Relaxed structures: Zn0.375Cd0.625Se/MgSe0.75Te0.25 on MgSe0.75Te0.25(001)

Each layer is strained to the substrate's lattice, and an alloy is one quasirandom cell.

Bulk Zn0.375Cd0.625Se, strained in its (001) plane (Zn0.375Cd0.625Se), relaxed in r2SCAN+rVV10:
{"group": "Pm", "cell": {"a": 8.574, "b": 8.574, "c": 11.519, "beta": 90.0}, "sites": [["Cd", "1a", 0.4969, 0, 0.0683], ["Cd", "1b", 0.0045, 0.5, 0.0693], ["Cd", "1b", 0.4925, 0.5, 0.5561], ["Cd", "1b", 0.4962, 0.5, 0.069], ["Cd", "2c", 0.2454, 0.2447, 0.8058], ["Cd", "2c", 0.7547, 0.2445, 0.3169], ["Cd", "2c", 0.7563, 0.2448, 0.8075], ["Se", "1a", 0.2366, 0, 0.9438], ["Se", "1a", 0.2494, 0, 0.4385], ["Se", "1a", 0.7496, 0, 0.4542], ["Se", "1a", 0.7647, 0, 0.9495], ["Se", "1b", 0.2346, 0.5, 0.4264], ["Se", "1b", 0.2504, 0.5, 0.9322], ["Se", "1b", 0.7503, 0.5, 0.9382], ["Se", "1b", 0.7625, 0.5, 0.4429], ["Se", "2c", 0.0015, 0.2503, 0.6667], ["Se", "2c", 0.0132, 0.2357, 0.1908], ["Se", "2c", 0.4862, 0.2498, 0.2027], ["Se", "2c", 0.5001, 0.2363, 0.678], ["Zn", "1a", 0.0043, 0, 0.5569], ["Zn", "1a", 0.005, 0, 0.0683], ["Zn", "1a", 0.4949, 0, 0.5577], ["Zn", "1b", 0.0045, 0.5, 0.5551], ["Zn", "2c", 0.2442, 0.2442, 0.3183]]}

A superlattice of the two layers (15 Cd, 24 Mg, 42 Se, 6 Te and 9 Zn atoms), relaxed in r2SCAN:
96
Lattice="8.5744 0 0 0 8.5744 0 0 0 35.4422" pbc="T T T"
Cd 8.569 4.24 0.634
Zn 0.027 0.082 0.664
Cd 4.293 4.138 0.747
Cd 4.27 0.135 0.791
Se 6.584 0.141 2.118
Se 1.994 0.138 2.157
Se 2.112 4.141 2.246
Se 6.464 4.145 2.251
Cd 6.481 6.472 3.547
Zn 2.075 2.107 3.639
Zn 6.498 2.096 3.623
Cd 2.091 6.454 3.56
Se 4.289 2.017 4.859
Se 8.569 2.144 5.029
Se 4.289 6.536 5.015
Se 8.569 6.422 5.156
Zn 4.283 0.031 6.331
Zn 8.569 0.025 6.36
Cd 4.282 4.233 6.355
Zn 8.564 4.256 6.392
Se 2.142 0.006 7.636
Se 6.423 0.007 7.636
Se 2.021 4.287 7.775
Se 6.539 4.289 7.776
Cd 6.476 2.098 9.25
Cd 2.086 2.096 9.253
Cd 2.091 6.485 9.274
Cd 6.474 6.486 9.273
Se 4.283 2.145 10.711
Se 4.284 6.424 10.774
Se 8.566 2.016 10.865
Se 8.568 6.556 10.926
Cd 4.293 0.028 12.281
Zn 8.554 0.032 12.323
Cd 0 4.257 12.3
Cd 4.283 4.253 12.296
Se 2.039 0.106 13.702
Se 6.523 0.088 13.741
Se 6.425 4.175 13.849
Se 2.146 4.181 13.853
Zn 2.137 2.087 15.175
Zn 6.438 2.1 15.185
Cd 6.447 6.45 15.229
Cd 2.124 6.488 15.19
Se 0.009 2.101 16.501
Se 4.278 2.075 16.499
Se 4.271 6.468 16.735
Se 0.013 6.462 16.774
Mg 0.094 4.205 17.975
Mg 4.191 4.218 17.966
Mg 4.298 0.048 18.129
Mg 8.564 0.081 18.104
Se 2.128 0.055 19.532
Se 2.137 4.225 19.512
Se 6.448 0.055 19.587
Te 6.436 4.222 19.565
Mg 2.039 6.425 20.872
Mg 2.141 2.142 21.042
Mg 6.547 6.53 21.061
Mg 6.436 2.036 21.234
Se 0.073 6.443 22.543
Te 4.226 6.441 22.539
Se 0.069 2.129 22.584
Se 4.222 2.128 22.575
Mg 0.121 4.293 24.008
Mg 0.137 8.566 24.029
Mg 4.161 0.1 24.134
Mg 4.169 4.183 24.113
Te 6.459 0.014 25.644
Te 6.458 4.279 25.638
Se 2.12 0.016 25.66
Se 2.118 4.275 25.652
Mg 2.134 2.138 27.118
Mg 2.151 6.441 27.089
Mg 6.427 6.429 27.339
Mg 6.432 2.152 27.363
Se 0.079 6.455 28.644
Se 0.074 2.131 28.661
Se 4.21 2.135 28.683
Se 4.212 6.446 28.664
Mg 0.141 4.292 30.036
Mg 0.039 0.008 30.111
Mg 4.149 4.301 30.099
Mg 4.248 8.568 30.149
Se 6.451 0.008 31.533
Se 2.122 0.001 31.612
Te 6.465 4.296 31.605
Se 2.11 4.289 31.667
Mg 6.451 2.011 33.147
Mg 2.119 2.119 33.085
Mg 2.007 6.458 33.071
Mg 6.575 6.581 33.134
Se 4.27 2.117 34.485
Se 0.015 2.025 34.581
Te 4.275 6.441 34.628
Se 0.022 6.569 34.72
